Relaxed structures from a DFT study of a free-standing (101) film of 5 cation layers cut from rutile (P42/mnm) TiO2; bare

They can include metastable forms, forms that only their symmetry keeps from distorting, and reference structures, such as a clean host or a free molecule. Many lattices were held, and may come from another functional. Learned potentials proposed many of the starting structures, and made any amorphous part.

A film (20 O and 10 Ti atoms), relaxed in r2SCAN+rVV10:
30
Lattice="4.5839 0 0 0 5.4515 0 0 0 25.4" pbc="T T F"
O 3.6 1.019 7.028
O 3.274 3.745 7.025
Ti 4.369 2.439 7.818
Ti 2.503 5.163 7.818
O 1.386 1.399 8.472
O 0.904 4.125 8.474
O 3.671 2.584 9.498
O 3.199 5.308 9.499
Ti 2.195 1.458 10.18
Ti 0.094 4.183 10.179
O 0.893 0.257 10.97
O 1.392 2.982 10.972
O 3.165 1.464 11.94
O 3.707 4.189 11.941
Ti 0.012 0.192 12.715
Ti 2.266 2.918 12.718
O 0.884 1.856 13.472
O 1.403 4.583 13.472
O 3.679 0.329 14.435
O 3.19 3.055 14.434
Ti 4.484 1.854 15.219
Ti 2.382 4.58 15.219
O 1.376 0.724 15.903
O 0.908 3.449 15.903
O 3.675 1.914 16.925
O 3.19 4.64 16.927
Ti 2.073 0.866 17.583
Ti 0.209 3.59 17.583
O 1.307 2.291 18.375
O 0.973 5.017 18.372

A film (20 O and 10 Ti atoms), relaxed in r2SCAN+rVV10:
30
Lattice="4.5839 0 0 0 5.4515 0 0 0 25.5" pbc="T T F"
O 3.444 0.065 7.02
O 3.44 2.791 7.02
Ti 4.081 1.433 8.041
Ti 2.804 4.159 8.042
O 1.245 1.471 8.652
O 1.056 4.196 8.653
O 3.417 0.079 9.497
O 3.47 2.804 9.497
Ti 2.153 1.366 10.276
Ti 0.147 4.091 10.277
O 0.975 0.196 11.114
O 1.328 2.922 11.114
O 3.215 1.485 12.01
O 3.673 4.21 12.012
Ti 0.015 0.159 12.823
Ti 2.293 2.884 12.82
O 0.915 1.817 13.586
O 1.39 4.544 13.587
O 3.671 0.319 14.527
O 3.216 3.045 14.526
Ti 4.501 1.83 15.318
Ti 2.386 4.555 15.319
O 1.378 0.692 16.011
O 0.926 3.417 16.011
O 3.679 1.889 17.022
O 3.205 4.615 17.024
Ti 2.086 0.843 17.686
Ti 0.216 3.567 17.687
O 1.306 2.257 18.48
O 0.993 4.983 18.476
